Relaxed structures: Ru(0001) on TaN-ended TaN(11−21) (ε-TaN structure)

The metal film is strained to fit the substrate, and the learned potential PET-MAD placed it. DFT then relaxed the substrate's upper half and the film's two nearest planes, with the rest of the film rigid.

The substrate's slab alone (30 N and 30 Ta atoms), relaxed in r2SCAN+rVV10:
60
Lattice="5.1009 5.886 0 -6.792 5.886 0 0 0 28.6324" pbc="T T F"
N -1.729 2.735 5.5
N -2.574 8.621 5.5
N 1.261 1.68 6.33
Ta -1.768 4.463 6.257
N 0.416 7.566 6.33
Ta -2.614 10.348 6.257
N -3.124 5.948 6.574
N 2.823 5.948 6.574
Ta -0.738 1.657 6.729
Ta -1.584 7.543 6.729
Ta -5.154 5.702 6.825
Ta 0.792 5.702 6.825
Ta 2.24 2.652 7.735
Ta 1.394 8.538 7.735
N -0.888 5.81 8.11
N -1.734 11.696 8.11
N -1.929 1.968 8.535
N -4.562 4.321 8.486
N 1.384 4.321 8.486
N -2.775 7.854 8.535
Ta -0.678 3.783 8.735
Ta -2.943 5.747 8.731
Ta 3.004 5.747 8.731
Ta -1.524 9.669 8.735
Ta 0.846 0.976 9.685
Ta 0 6.862 9.685
N -2.31 4.203 10.106
N 3.637 4.203 10.106
N -0.016 2.622 10.472
N -4.178 6.236 10.458
N 1.768 6.236 10.458
N -0.861 8.508 10.472
Ta -2.129 2.129 10.663
Ta -4.37 4.081 10.658
Ta 1.576 4.081 10.658
Ta -2.975 8.015 10.663
Ta -1.419 5.215 11.636
Ta -2.264 11.101 11.636
N -4.532 8.482 12.108
N 1.414 8.482 12.108
N 0.375 4.583 12.362
N -2.299 6.901 12.363
N 3.647 6.901 12.363
N -0.471 10.47 12.362
Ta 0.162 2.436 12.616
Ta -4.394 6.386 12.614
Ta 1.552 6.386 12.614
Ta -0.683 8.322 12.616
Ta -2.765 3.661 13.61
Ta -3.61 9.547 13.61
N -6.024 6.765 13.939
N -0.078 6.765 13.939
N -1.01 2.944 14.388
Ta 0.107 4.751 14.377
N -3.729 5.3 14.388
N 2.218 5.3 14.388
Ta -2.1 6.658 14.376
Ta 3.846 6.658 14.376
N -1.855 8.83 14.388
Ta -0.739 10.637 14.377

The strained film alone (48 Ru atoms), relaxed in r2SCAN+rVV10:
48
Lattice="5.1009 5.886 0 -6.792 5.886 0 0 0 28.6324" pbc="T T F"
Ru -0.417 2.37 16.645
Ru -2.965 2.861 16.645
Ru 1.283 4.332 16.645
Ru -1.265 4.823 16.645
Ru -3.813 5.313 16.645
Ru -6.362 5.804 16.645
Ru 2.983 6.294 16.645
Ru 0.435 6.785 16.645
Ru -2.113 7.275 16.645
Ru -4.661 7.766 16.645
Ru -0.413 9.237 16.645
Ru -2.961 9.728 16.645
Ru 0.714 1.39 18.762
Ru -1.834 1.88 18.762
Ru 2.414 3.352 18.762
Ru -0.134 3.842 18.762
Ru -2.682 4.333 18.762
Ru -5.23 4.823 18.762
Ru 4.114 5.314 18.762
Ru 1.566 5.804 18.762
Ru -0.982 6.295 18.762
Ru -3.53 6.785 18.762
Ru 0.718 8.257 18.762
Ru -1.83 8.747 18.762
Ru -0.415 2.37 20.92
Ru -2.964 2.86 20.92
Ru 1.285 4.332 20.92
Ru -1.263 4.822 20.92
Ru -3.812 5.313 20.92
Ru -6.36 5.803 20.92
Ru 2.985 6.294 20.92
Ru 0.437 6.784 20.92
Ru -2.111 7.275 20.92
Ru -4.659 7.765 20.92
Ru -0.411 9.237 20.92
Ru -2.959 9.727 20.92
Ru 0.716 1.389 23.048
Ru -1.832 1.879 23.048
Ru 2.417 3.351 23.048
Ru -0.131 3.841 23.048
Ru -2.679 4.332 23.048
Ru -5.228 4.822 23.048
Ru 4.117 5.313 23.048
Ru 1.569 5.803 23.048
Ru -0.979 6.294 23.048
Ru -3.527 6.784 23.048
Ru 0.721 8.256 23.048
Ru -1.827 8.746 23.048
